Relaxed point defects in LaGaO3 (R-3c)

Each is one defect in a periodic cell, named by the atoms that it adds and removes. Nearby atoms may have rearranged, and its site needn't be the most stable one. Unless it was free, the lattice is the bulk crystal's, which may come from another functional.

O in place of one La atom (Ga12La11O37, charge +1), loosely relaxed in r2SCAN:
60
Lattice="-2.7654 1.5966 -8.9004 -5.5308 -6.3864 -4.4502 -8.2962 4.7898 0" pbc="T T T"
Ga -8.336 -4.759 -13.293
O -12.662 -0.562 -12.361
O -8.088 -3.111 -12.208
O -9.915 -1.105 -12.071
Ga -8.181 -1.439 -11.252
Ga -13.858 -1.572 -11.093
O -8.794 -4.295 -10.153
O -12.058 -2.161 -10.188
O -6.751 -2.037 -10.056
O -9.489 2.683 -10.107
O -8.629 -0.086 -9.968
O -13.825 0.041 -10.043
La -11.121 0.057 -9.992
La -5.496 0.066 -9.996
O -12.251 2.239 -9.863
Ga -5.579 -3.174 -8.903
Ga -8.335 1.608 -8.914
O -10.699 -1.571 -7.927
O -9.919 1.1 -7.888
O -4.482 1.102 -7.95
La -5.615 3.23 -7.884
La -13.907 -1.484 -7.764
La -11.067 3.216 -7.825
O -8.078 3.211 -7.773
O -9.841 5.328 -7.809
O -7.019 -3.648 -7.713
La -8.27 -1.583 -7.727
O -5.219 -1.552 -7.678
O -12.644 0.55 -7.705
O -7.178 0.552 -7.719
Ga -8.304 -4.747 -6.744
Ga -11.061 0.047 -6.682
Ga -5.589 0.108 -6.705
O -9.468 -0.524 -5.67
O -3.782 -0.245 -5.672
O -11.333 1.772 -5.665
O -6.719 -5.289 -5.6
O -8.573 -3.174 -5.556
La -5.521 -3.19 -5.635
O -2.775 0.979 -5.567
La -8.354 1.596 -5.581
La -11.076 -3.153 -5.508
O -12.213 -0.977 -5.456
O -6.66 -1.038 -5.455
O -5.922 1.592 -5.495
O -9.358 3.746 -5.384
Ga -8.288 -1.581 -4.431
Ga -10.978 3.205 -4.409
Ga -5.705 3.171 -4.376
O -4.415 -1.978 -3.565
O -7.234 2.731 -3.384
O -8.052 0.003 -3.311
La -5.591 0.121 -3.347
O -4.373 2.254 -3.305
La -11.134 -0.102 -3.24
O -2.486 -0.063 -3.205
O -9.977 2.044 -3.245
Ga -8.354 1.636 -2.215
O -4.016 0.578 -1.094
O -8.59 3.258 -1.124

O in place of one La atom (Ga12La11O37, charge -1), loosely relaxed in r2SCAN:
60
Lattice="-2.7654 1.5966 -8.9004 -5.5308 -6.3864 -4.4502 -8.2962 4.7898 0" pbc="T T T"
Ga -8.3 -4.773 -13.239
O -12.6 -0.731 -12.357
O -7.945 -3.14 -12.259
La -11.048 -3.185 -12.232
Ga -8.295 -1.65 -11.118
O -8.651 0.093 -10.165
O -13.882 0.153 -10.201
O -9.7 -2.352 -10.011
La -11.138 -0.018 -9.98
La -5.492 0.016 -9.983
O -12.409 -2.072 -9.876
O -6.779 -2.021 -9.909
O -9.586 2.7 -9.898
O -12.302 2.322 -9.828
Ga -5.564 -3.223 -8.893
Ga -8.301 1.578 -8.906
La -8.316 -1.703 -7.89
O -7.09 0.396 -7.924
O -4.384 0.947 -7.943
O -9.776 5.219 -7.928
O -12.537 0.426 -7.847
O -9.842 0.937 -7.831
La -11.05 3.166 -7.778
O -6.924 -3.745 -7.676
O -7.995 3.068 -7.661
O -10.753 -1.838 -7.607
O -5.141 -1.657 -7.51
Ga -11.058 -0.014 -6.652
Ga -5.581 0.073 -6.697
Ga -8.381 4.816 -6.628
O -8.686 -3.12 -5.83
O -5.975 1.764 -5.83
O -11.398 1.789 -5.692
La -8.339 1.615 -5.589
La -5.534 -3.209 -5.535
O -12.286 -0.962 -5.496
O -9.558 -0.452 -5.471
O -9.521 3.745 -5.492
O -6.806 -5.243 -5.414
O -6.734 -0.923 -5.447
O -3.991 -0.084 -5.268
O -3.443 1.237 -5.045
Ga -5.556 3.173 -4.557
Ga -8.335 -1.626 -4.49
Ga -10.995 3.218 -4.369
O -4.063 1.802 -3.833
O -7.039 -2.709 -3.508
O -4.315 -2.105 -3.407
O -9.796 1.99 -3.406
O -6.945 2.421 -3.379
La -11.091 -0.083 -3.269
La -8.231 4.749 -3.315
La -5.694 -0.107 -3.236
O -8.108 -0.166 -3.115
O -2.293 -0.206 -3.055
Ga -2.664 1.536 -2.268
Ga -8.317 1.583 -2.19
O -8.527 3.32 -1.273
O -4.084 0.66 -1.207
La -5.59 3.203 -1.042

O in place of one La atom (Ga12La11O37, charge -3), loosely relaxed in r2SCAN:
60
Lattice="-2.7654 1.5966 -8.9004 -5.5308 -6.3864 -4.4502 -8.2962 4.7898 0" pbc="T T T"
Ga -8.305 -4.768 -13.276
O -7.946 -3.09 -12.335
O -12.6 -0.557 -12.299
La -11.033 -3.171 -12.222
Ga -8.293 -1.62 -11.116
O -13.921 0.06 -10.061
O -8.633 0.065 -10.071
O -9.603 -2.465 -9.978
O -12.304 -2.083 -10.003
O -6.725 -2.061 -10.022
La -11.091 -0.034 -10.014
La -5.502 0.011 -9.991
O -9.476 2.735 -10.018
O -12.213 2.163 -9.931
Ga -5.572 -3.208 -8.904
Ga -8.294 1.598 -8.899
O -4.439 1.04 -7.95
La -8.35 -1.707 -7.869
O -9.777 5.257 -7.897
La -13.776 -1.568 -7.793
O -10.802 -1.576 -7.766
O -5.206 -1.603 -7.785
O -7.167 0.413 -7.822
O -9.888 1.109 -7.823
La -11.065 3.236 -7.828
O -7.015 -3.682 -7.691
O -12.62 0.542 -7.739
O -7.962 3.159 -7.738
Ga -11.07 0.023 -6.653
Ga -5.569 0.063 -6.719
Ga -8.356 4.821 -6.639
O -3.967 -0.701 -5.727
O -6.017 1.712 -5.737
La -11.021 -3.16 -5.551
O -8.58 -3.17 -5.582
La -5.517 -3.169 -5.557
O -9.488 -0.528 -5.602
La -8.348 1.594 -5.577
O -6.723 -5.244 -5.51
O -12.26 -1.072 -5.53
O -6.689 -1.006 -5.512
O -11.353 1.611 -5.548
O -9.485 3.695 -5.502
O -3.828 0.573 -4.944
Ga -8.268 -1.589 -4.473
Ga -5.498 3.149 -4.504
Ga -10.998 3.218 -4.383
O -7.064 -2.67 -3.362
O -4.305 -2.052 -3.35
O -7.116 2.651 -3.411
La -11.114 -0.065 -3.259
O -7.983 -0.035 -3.299
La -5.515 0.043 -3.314
O -9.86 1.991 -3.332
O -4.402 2.221 -3.167
O -2.269 -0.202 -3.042
Ga -2.73 1.566 -2.287
Ga -8.289 1.599 -2.231
O -3.948 0.542 -1.063
O -8.591 3.226 -1.149

O in place of one La atom (Ga12La11O37, charge -5), loosely relaxed in r2SCAN:
60
Lattice="-2.7654 1.5966 -8.9004 -5.5308 -6.3864 -4.4502 -8.2962 4.7898 0" pbc="T T T"
O -7.928 -3.152 -12.305
O -12.477 -0.609 -12.13
Ga -8.282 -1.879 -10.873
O -6.247 -1.992 -10.54
O -10.149 -2.409 -10.371
La -5.473 0.078 -10.073
La -11.184 -0.101 -9.975
O -14.011 0.026 -10.044
O -12.08 2.097 -10.011
O -9.465 2.633 -10.002
O -8.631 -0.119 -9.945
O -12.631 -2.215 -9.779
O -7.989 -2.901 -9.256
Ga -6.074 -3.201 -9.038
Ga -8.285 1.572 -8.914
Ga -2.76 1.562 -8.79
O -5.402 -1.644 -7.976
O -9.717 5.208 -7.998
O -12.387 0.517 -7.872
La -5.505 3.145 -7.862
O -10.705 -1.647 -7.769
La -13.793 -1.485 -7.76
O -7.01 0.602 -7.822
O -4.316 0.912 -7.843
La -11.241 3.116 -7.847
O -7.899 3.187 -7.805
O -9.729 1.073 -7.673
La -8.305 -1.49 -7.623
O -6.691 -3.977 -7.401
Ga -11.057 -0.023 -6.654
Ga -5.516 -0.009 -6.691
Ga -8.42 4.779 -6.652
O -9.697 3.603 -5.774
O -6.839 -1.069 -5.666
O -4.155 -0.849 -5.68
O -8.672 -3.212 -5.594
O -12.366 -1.1 -5.635
La -8.322 1.659 -5.557
La -5.504 -3.2 -5.452
O -9.572 -0.562 -5.475
O -11.39 1.48 -5.468
O -5.929 1.521 -5.514
O -6.886 -5.4 -5.371
Ga -2.786 -1.554 -4.49
Ga -5.486 3.118 -4.475
Ga -8.269 -1.643 -4.43
O -6.923 -2.664 -3.542
O -9.712 2.1 -3.48
La -5.504 -0.063 -3.361
La -10.993 -0.05 -3.35
O -7.916 -0.023 -3.383
O -4.284 -1.993 -3.34
O -2.358 -0.079 -3.281
O -4.389 2.081 -3.261
O -7.002 2.661 -3.237
Ga -2.765 1.587 -2.336
Ga -8.26 1.574 -2.242
O -4.044 0.491 -1.216
La -5.565 3.134 -1.15
O -8.602 3.19 -1.141

O in place of one La atom (Ga12La11O37, charge -2, atomic moments summing to 0.8 μB), loosely relaxed in r2SCAN:
60
Lattice="-2.7654 1.5966 -8.9004 -5.5308 -6.3864 -4.4502 -8.2962 4.7898 0" pbc="T T T"
O -12.659 -0.672 -12.392
O -8.045 -3.154 -12.258
Ga -8.311 -1.634 -11.117
O -8.54 0.13 -10.191
O -13.846 0.102 -10.146
O -12.279 -2.097 -10.003
O -6.715 -2.037 -10.002
La -11.092 -0.039 -10.003
La -5.516 0.036 -10.006
O -9.487 2.741 -10.002
O -9.592 -2.352 -9.858
O -12.223 2.257 -9.815
Ga -5.569 -3.218 -8.887
Ga -8.302 1.582 -8.889
Ga -2.788 1.592 -8.82
O -4.455 0.952 -8.011
O -9.924 0.952 -7.944
O -9.813 5.201 -7.895
La -8.357 -1.731 -7.845
O -7.179 0.38 -7.796
O -12.633 0.458 -7.755
La -11.054 3.16 -7.828
La -5.522 3.176 -7.76
O -7.018 -3.744 -7.744
O -10.86 -1.712 -7.611
O -5.193 -1.661 -7.587
O -8.053 3.056 -7.613
Ga -11.074 0.005 -6.651
Ga -5.595 0.043 -6.721
Ga -8.362 4.793 -6.637
O -8.551 -3.079 -5.701
O -5.883 1.696 -5.734
O -11.35 1.786 -5.734
O -6.742 -5.28 -5.551
La -11.049 -3.158 -5.552
La -5.56 -3.232 -5.552
O -9.485 -0.451 -5.552
O -3.138 0.951 -5.562
La -8.293 1.614 -5.555
O -3.825 -0.221 -5.548
O -12.229 -0.952 -5.399
O -6.616 -0.947 -5.369
O -9.425 3.741 -5.374
Ga -8.3 -1.596 -4.451
Ga -5.507 3.143 -4.47
Ga -11.002 3.169 -4.386
O -4.383 -2.129 -3.519
O -7.165 2.541 -3.495
O -7.128 -2.72 -3.35
La -5.576 -0.003 -3.278
O -9.921 1.962 -3.312
La -8.325 4.794 -3.348
La -11.162 -0.113 -3.249
O -8.051 -0.127 -3.159
O -4.428 2.093 -3.213
O -2.488 -0.178 -3.097
Ga -2.768 1.582 -2.282
Ga -8.318 1.591 -2.217
O -8.548 3.307 -1.271
O -3.935 0.641 -0.937

O in place of one Ga atom (Ga11La12O37, charge +1), loosely relaxed in r2SCAN:
60
Lattice="-2.7654 1.5966 -8.9004 -5.5308 -6.3864 -4.4502 -8.2962 4.7898 0" pbc="T T T"
O -12.605 -0.539 -12.292
La -11.056 -3.178 -12.226
O -7.935 -3.061 -12.212
Ga -8.316 -1.572 -11.108
La -8.265 -4.785 -10.341
O -14.105 0.084 -10.07
O -9.53 -2.712 -10.017
O -12.265 -2.072 -10.017
La -11.073 0.03 -10.031
O -8.651 0.04 -10.038
La -5.622 -0.043 -10.028
O -9.53 2.76 -10.01
O -6.806 -2.094 -9.884
O -12.211 2.276 -9.934
Ga -5.517 -3.176 -8.881
Ga -8.294 1.601 -8.912
La -13.835 -1.533 -7.918
La -8.276 -1.669 -7.793
O -10.713 -1.585 -7.822
O -7.124 0.431 -7.797
O -12.557 0.525 -7.844
O -9.844 1.128 -7.802
O -4.416 1.051 -7.756
La -11.06 3.234 -7.785
O -9.765 5.204 -7.761
O -5.192 -1.637 -7.726
O -7.915 3.112 -7.737
O -6.988 -3.807 -7.642
Ga -11.015 0.026 -6.743
Ga -5.582 -0.05 -6.656
Ga -8.268 4.766 -6.696
O -12.192 -1.018 -5.596
O -9.474 -0.571 -5.623
O -3.964 -0.497 -5.559
O -11.335 1.61 -5.552
La -8.335 1.589 -5.617
O -5.925 1.587 -5.558
O -6.59 -5.517 -5.514
O -8.567 -3.313 -5.528
La -5.462 -3.229 -5.523
La -11.09 -3.142 -5.514
O -6.711 -1.146 -5.529
O -9.458 3.724 -5.472
Ga -8.286 -1.646 -4.463
Ga -5.546 3.2 -4.462
Ga -2.742 -1.566 -4.423
La -11.149 -0.052 -3.411
O -7.949 -0.054 -3.358
La -5.521 -0.014 -3.384
O -7.089 -2.672 -3.322
O -4.288 -2.06 -3.303
O -2.426 -0.001 -3.28
O -4.416 2.131 -3.308
O -7.151 2.726 -3.327
O -9.871 2.106 -3.249
Ga -8.276 1.49 -2.339
Ga -2.901 1.599 -2.343
O -3.941 0.487 -1.1
O -8.641 3.519 -1.129
O -0.255 -0.057 -0.415

O in place of one Ga atom (Ga11La12O37, charge -1), loosely relaxed in r2SCAN:
60
Lattice="-2.7654 1.5966 -8.9004 -5.5308 -6.3864 -4.4502 -8.2962 4.7898 0" pbc="T T T"
La -10.957 -3.249 -12.32
O -7.942 -2.857 -12.303
O -12.782 -0.508 -12.334
Ga -13.766 -1.612 -11.058
Ga -8.27 -1.511 -11.083
La -5.422 0.036 -10.109
O -14.203 0.052 -10.126
O -9.442 -2.66 -9.976
O -12.216 -2.069 -10.036
O -6.716 -2.023 -9.961
La -11.085 0.017 -10.025
O -8.678 0.028 -10.004
O -12.292 2.147 -9.965
O -9.53 2.682 -10.004
La -8.278 -4.761 -9.868
Ga -11.018 -3.177 -8.94
Ga -5.552 -3.197 -8.911
Ga -8.273 1.622 -8.911
O -4.169 0.714 -7.993
O -2.847 1.322 -7.972
O -9.993 5.114 -7.878
O -7.116 -3.713 -7.838
O -10.685 -1.621 -7.783
La -8.259 -1.561 -7.784
O -12.585 0.497 -7.845
O -6.961 0.518 -7.84
O -9.801 1.066 -7.792
La -11.166 3.043 -7.795
O -7.924 3.216 -7.8
O -5.242 -1.683 -7.669
La -13.776 -1.61 -7.532
Ga -8.34 -4.754 -6.664
Ga -11.011 0 -6.675
Ga -5.546 -0.09 -6.592
O -5.738 1.669 -5.755
O -8.722 -3.106 -5.633
O -12.168 -0.994 -5.575
O -9.416 -0.411 -5.584
La -8.24 1.65 -5.569
O -11.434 1.675 -5.64
O -9.481 3.699 -5.605
O -6.921 -5.233 -5.522
La -5.559 -3.325 -5.494
O -6.725 -1.071 -5.458
O -3.955 -0.44 -5.538
Ga -11.045 3.221 -4.48
Ga -8.356 -1.593 -4.448
O -9.862 2.024 -3.467
O -7.038 2.584 -3.481
La -11.181 0.011 -3.423
O -4.303 2.06 -3.392
O -7.21 -2.678 -3.289
O -4.277 -1.954 -3.282
O -7.993 -0.066 -3.259
La -5.558 0.023 -3.292
O -2.347 -0.002 -3.342
Ga -8.323 1.554 -2.279
O -8.583 3.166 -1.374
O -4.022 0.496 -1.157
La -5.645 3.255 -1.096

O in place of one Ga atom (Ga11La12O37, charge -3), loosely relaxed in r2SCAN:
60
Lattice="-2.7654 1.5966 -8.9004 -5.5308 -6.3864 -4.4502 -8.2962 4.7898 0" pbc="T T T"
La -10.921 -3.248 -12.334
O -7.817 -2.909 -12.261
O -12.576 -0.531 -12.317
Ga -13.739 -1.638 -11.125
Ga -8.267 -1.521 -11.103
La -5.445 0.005 -10.21
O -12.195 -2.078 -10.056
O -14.047 0.109 -10.148
La -8.152 -4.774 -10.016
O -9.425 -2.688 -9.976
O -6.699 -2.007 -9.954
La -11.109 0.031 -10.007
O -8.689 0.034 -10.028
O -9.448 2.721 -10.042
O -12.238 2.195 -9.915
Ga -11.025 -3.2 -8.956
Ga -13.804 1.606 -8.884
Ga -8.283 1.588 -8.891
O -4.617 0.605 -8.054
O -7.115 -3.771 -7.908
O -9.928 1.182 -7.864
La -11.11 3.382 -7.873
La -8.308 -1.677 -7.817
O -10.701 -1.603 -7.826
O -12.623 0.437 -7.829
O -9.613 5.165 -7.844
O -7.237 0.386 -7.694
O -7.832 3.068 -7.711
O -5.265 -1.794 -7.579
La -13.793 -1.611 -7.554
O -3.683 1.615 -7.647
Ga -8.326 -4.77 -6.7
Ga -11.005 0.055 -6.728
Ga -5.628 -0.124 -6.602
O -8.677 -3.122 -5.659
O -5.841 1.6 -5.669
O -6.857 -5.241 -5.622
O -12.149 -0.952 -5.607
O -9.407 -0.442 -5.618
O -3.901 -0.41 -5.643
O -11.382 1.669 -5.613
La -8.277 1.651 -5.612
La -5.486 -3.352 -5.493
La -11.183 -3.088 -5.488
O -9.431 3.744 -5.505
O -6.659 -1.117 -5.383
Ga -8.283 -1.602 -4.462
Ga -11.049 3.23 -4.517
O -7.059 2.628 -3.46
La -11.13 -0.076 -3.45
O -9.884 2.043 -3.396
O -4.306 2.069 -3.391
O -7.123 -2.695 -3.306
O -4.301 -1.943 -3.333
O -7.978 -0.028 -3.27
La -5.545 0.048 -3.31
O -2.387 -0.025 -3.345
Ga -8.296 1.583 -2.265
O -8.539 3.164 -1.273
O -3.981 0.455 -1.133

O in place of one Ga atom (Ga11La12O37, charge +2, atomic moments summing to 0.9 μB), loosely relaxed in r2SCAN:
60
Lattice="-2.7654 1.5966 -8.9004 -5.5308 -6.3864 -4.4502 -8.2962 4.7898 0" pbc="T T T"
O -12.597 -0.53 -12.29
La -11.057 -3.177 -12.226
O -7.905 -3.098 -12.198
Ga -13.758 -1.588 -11.132
Ga -8.321 -1.582 -11.089
La -8.288 -4.783 -10.235
O -14.106 0.08 -10.071
O -9.532 -2.711 -10.015
O -12.263 -2.076 -10.008
La -11.061 0.032 -10.021
O -8.637 0.044 -10.045
La -5.635 -0.038 -10.025
O -12.235 2.281 -9.962
O -9.545 2.756 -10.007
O -6.814 -2.098 -9.883
Ga -5.525 -3.186 -8.885
Ga -8.305 1.61 -8.915
La -13.831 -1.544 -7.905
La -8.277 -1.662 -7.781
O -10.713 -1.589 -7.805
O -12.567 0.527 -7.821
O -7.123 0.459 -7.794
O -9.851 1.134 -7.812
La -11.103 3.209 -7.803
O -7.948 3.158 -7.758
O -9.772 5.224 -7.753
O -6.999 -3.82 -7.664
O -5.214 -1.629 -7.74
O -4.396 1.068 -7.717
Ga -11.007 0.028 -6.741
Ga -5.593 -0.044 -6.649
La -11.058 -3.181 -5.554
O -12.146 -1.046 -5.551
O -9.473 -0.553 -5.618
O -11.333 1.617 -5.568
La -8.334 1.596 -5.627
O -5.923 1.591 -5.563
O -6.595 -5.51 -5.518
O -8.563 -3.305 -5.537
La -5.468 -3.226 -5.531
O -6.72 -1.15 -5.54
O -3.989 -0.509 -5.549
O -9.498 3.771 -5.538
Ga -8.28 -1.645 -4.468
Ga -5.546 3.198 -4.455
Ga -2.751 -1.571 -4.438
O -7.945 -0.062 -3.352
La -11.095 -0.019 -3.394
La -5.521 -0.033 -3.386
O -7.07 -2.69 -3.331
O -4.276 -2.118 -3.306
O -2.444 -0.018 -3.284
O -9.82 2.13 -3.311
O -4.399 2.115 -3.33
O -7.132 2.726 -3.321
Ga -8.263 1.495 -2.345
Ga -2.896 1.592 -2.335
O -3.952 0.502 -1.094
O -8.668 3.505 -1.126
O -0.284 -0.074 -0.41

O in place of one Ga atom (Ga11La12O37, charge -2, atomic moments summing to 0.9 μB), loosely relaxed in r2SCAN:
60
Lattice="-2.7654 1.5966 -8.9004 -5.5308 -6.3864 -4.4502 -8.2962 4.7898 0" pbc="T T T"
La -11.096 -3.113 -12.35
O -7.833 -2.925 -12.306
O -12.592 -0.561 -12.313
Ga -8.278 -1.549 -11.115
O -12.188 -2.12 -10.11
La -5.465 0.003 -10.148
O -14.04 0.065 -10.078
O -9.471 2.69 -10.051
O -9.407 -2.699 -9.988
O -6.7 -2.052 -9.989
La -11.099 0.004 -10.013
O -8.677 -0.001 -10.023
O -12.224 2.134 -9.957
La -8.123 -4.79 -9.917
Ga -11.011 -3.209 -8.968
Ga -13.783 1.62 -8.891
Ga -8.29 1.568 -8.917
O -4.332 0.661 -8.059
O -9.875 1.108 -7.854
O -7.087 -3.716 -7.85
O -10.709 -1.604 -7.847
La -8.308 -1.628 -7.813
O -7.089 0.421 -7.795
O -12.622 0.475 -7.798
La -11.036 3.309 -7.845
O -9.709 5.221 -7.768
O -5.178 -1.661 -7.717
O -7.95 3.091 -7.748
O -3.781 1.781 -7.543
Ga -8.335 -4.765 -6.681
Ga -11.007 0.039 -6.722
Ga -5.6 -0.121 -6.609
Ga -8.258 4.766 -6.65
O -5.84 1.585 -5.689
O -6.89 -5.241 -5.578
O -8.73 -3.14 -5.634
O -12.152 -0.958 -5.602
O -9.411 -0.446 -5.625
O -3.918 -0.418 -5.611
O -11.368 1.677 -5.631
La -8.275 1.653 -5.584
La -5.493 -3.377 -5.524
La -11.226 -3.084 -5.478
O -6.687 -1.171 -5.482
O -9.435 3.739 -5.471
Ga -8.292 -1.594 -4.481
Ga -11.053 3.21 -4.486
O -7.05 2.633 -3.459
La -11.117 -0.08 -3.414
O -9.886 2.034 -3.382
O -4.288 2.06 -3.414
O -7.128 -2.681 -3.314
O -4.303 -1.969 -3.318
O -7.962 -0.027 -3.325
La -5.542 0.038 -3.322
O -2.386 -0.018 -3.329
La -8.265 4.768 -3.082
Ga -8.302 1.557 -2.275
O -8.544 3.142 -1.285
O -4.011 0.471 -1.139

La in place of one O atom (Ga12La13O35, charge +1), loosely relaxed in r2SCAN:
60
Lattice="-2.7654 1.5966 -8.9004 -5.5308 -6.3864 -4.4502 -8.2962 4.7898 0" pbc="T T T"
O -12.63 -0.382 -12.405
O -8.049 -3.21 -12.205
La -11.102 -3.089 -12.171
Ga -8.186 -1.601 -11.121
La -13.639 0.092 -10.419
O -6.547 -2.131 -10.226
O -11.975 -1.947 -10.069
O -8.251 0.111 -10.138
La -10.667 0.002 -10.041
La -5.536 0.11 -10.012
O -9.384 2.68 -10.039
O -12.077 2.104 -9.912
O -9.353 -2.428 -9.804
Ga -8.218 1.626 -8.855
Ga -11.058 -3.092 -8.838
Ga -2.773 1.563 -8.807
Ga -5.562 -2.913 -8.713
O -7.141 -3.751 -7.978
O -12.678 0.276 -8.028
O -9.859 0.892 -7.986
O -4.419 1.133 -7.885
La -11.101 3.082 -7.906
La -8.343 -1.545 -7.697
O -5.232 -1.515 -7.656
O -7.091 0.526 -7.706
O -7.995 3.132 -7.694
O -10.704 -1.736 -7.554
O -9.979 5.286 -7.51
Ga -11.159 -0.051 -6.819
Ga -8.279 -4.752 -6.682
Ga -5.493 0.092 -6.658
Ga -8.807 4.138 -6.301
O -9.957 2.792 -5.86
O -11.815 1.369 -5.752
O -6.715 -5.316 -5.633
O -8.472 -3.067 -5.638
O -9.525 -0.388 -5.618
O -5.651 1.761 -5.618
La -5.751 -3.132 -5.477
O -12.286 -1.22 -5.481
O -6.744 -0.879 -5.464
O -3.995 -0.429 -5.529
La -8.066 1.421 -5.466
La -2.985 1.692 -5.52
La -10.985 -3.187 -5.429
Ga -2.814 -1.511 -4.466
Ga -8.309 -1.506 -4.425
La -11.166 0.344 -3.807
O -4.325 -2.208 -3.531
O -7.092 2.617 -3.415
O -7.032 -2.619 -3.314
O -7.916 0.025 -3.305
La -5.46 0.033 -3.291
O -2.554 -0.05 -3.255
O -4.321 2.114 -3.295
O -9.825 2.223 -3.302
La -8.325 4.658 -3.087
Ga -8.263 1.58 -2.198
O -8.6 3.152 -1.036
O -3.88 0.696 -0.948

La in place of one O atom (Ga12La13O35, charge +3, atomic moments summing to 1.6 μB), loosely relaxed in r2SCAN:
60
Lattice="-2.7654 1.5966 -8.9004 -5.5308 -6.3864 -4.4502 -8.2962 4.7898 0" pbc="T T T"
Ga -16.538 -0.024 -13.264
La -10.907 -3.196 -12.368
O -7.938 -3.244 -12.138
O -12.586 -0.555 -12.119
Ga -8.232 -1.619 -11.131
O -8.507 0.035 -10.168
La -10.87 -0.033 -10.058
La -5.557 0.061 -10.096
O -9.672 -2.481 -10.042
La -13.988 0.017 -10.012
O -12.398 2.067 -10.045
O -6.739 -2.124 -9.94
O -12.485 -1.999 -9.864
O -9.547 2.644 -9.911
Ga -8.231 1.49 -8.962
Ga -5.513 -2.736 -8.6
O -6.966 0.338 -7.982
O -12.673 0.475 -7.916
O -7.047 -3.686 -7.834
O -9.777 0.924 -7.835
La -10.922 3.17 -7.804
O -9.68 5.275 -7.824
O -10.823 -1.655 -7.705
La -8.397 -1.581 -7.726
O -4.245 1.097 -7.708
O -7.767 2.845 -7.748
O -4.951 -1.509 -7.491
Ga -8.184 4.356 -6.971
Ga -11.129 0.013 -6.757
Ga -8.26 -4.768 -6.709
Ga -5.591 0.063 -6.657
O -11.376 1.659 -5.679
O -9.551 3.741 -5.689
O -8.638 -3.178 -5.576
O -12.319 -1.034 -5.552
O -6.866 -1.005 -5.62
O -5.881 1.713 -5.645
O -6.755 -5.297 -5.497
La -5.547 -3.128 -5.485
O -9.592 -0.529 -5.53
La -8.289 1.534 -5.504
La -3.217 1.691 -5.504
O -4.152 -0.428 -5.335
Ga -2.744 -1.495 -4.497
Ga -5.652 3.259 -4.461
Ga -8.323 -1.601 -4.437
La -11.031 0.216 -3.626
O -6.966 -2.65 -3.441
O -4.183 -2.221 -3.354
O -9.722 2.214 -3.419
O -4.301 2.168 -3.392
O -7.997 -0.038 -3.301
La -5.547 0 -3.321
O -2.372 0.026 -3.335
O -7.013 2.546 -3.268
La -8.277 4.606 -3.039
Ga -8.316 1.527 -2.173
O -3.99 0.55 -1.206
La -5.522 3.184 -1.227
O -8.62 3.152 -1.043

La in place of one O atom (Ga12La13O35, charge +5), loosely relaxed in r2SCAN:
60
Lattice="-2.7654 1.5966 -8.9004 -5.5308 -6.3864 -4.4502 -8.2962 4.7898 0" pbc="T T T"
Ga -16.537 -0.014 -13.31
O -12.608 -0.486 -11.994
O -7.772 -3.413 -11.947
Ga -8.235 -1.675 -11.09
La -14.465 0.381 -10.572
O -12.572 2.042 -10.223
O -9.685 -2.54 -10.06
O -8.512 -0.005 -10.141
La -10.947 -0.035 -10.038
La -5.585 -0.003 -10.031
O -9.613 2.602 -9.915
O -6.804 -2.179 -9.763
O -12.484 -2.02 -9.826
Ga -11.196 -3.11 -8.878
Ga -8.254 1.483 -8.929
Ga -5.401 -2.904 -8.555
O -12.57 0.438 -8.104
O -9.566 5.262 -7.985
O -6.943 -3.964 -7.941
O -6.969 0.367 -7.911
La -5.418 3.121 -7.877
O -9.757 0.909 -7.85
La -10.864 3.223 -7.821
La -8.354 -1.651 -7.741
O -10.764 -1.64 -7.741
O -4.184 1.036 -7.661
O -7.902 2.848 -7.634
O -4.93 -1.568 -7.517
Ga -11.111 0.015 -6.847
Ga -8.114 4.397 -6.834
Ga -5.565 -0.012 -6.665
Ga -8.268 -4.799 -6.621
O -11.224 1.778 -5.768
La -11.07 -3.156 -5.685
O -8.619 -3.181 -5.57
O -6.884 -1.019 -5.636
O -12.358 -0.863 -5.609
O -9.582 -0.586 -5.57
La -8.165 1.411 -5.603
O -5.824 1.664 -5.591
O -9.64 4.423 -5.568
O -6.753 -5.246 -5.391
La -5.497 -3.075 -5.436
La -3.377 1.574 -5.336
O -4.248 -0.544 -5.246
Ga -2.723 -1.434 -4.479
Ga -8.302 -1.639 -4.43
La -10.853 0.393 -3.877
O -9.585 2.318 -3.62
O -6.933 -2.706 -3.446
O -4.121 -2.405 -3.349
O -8.015 -0.024 -3.343
O -4.302 2.155 -3.312
La -5.573 -0.053 -3.187
O -6.976 2.599 -3.215
La -8.343 4.712 -3.179
O -2.518 -0.077 -3.139
Ga -8.305 1.574 -2.216
O -4.017 0.58 -1.074
O -8.654 3.175 -1.097
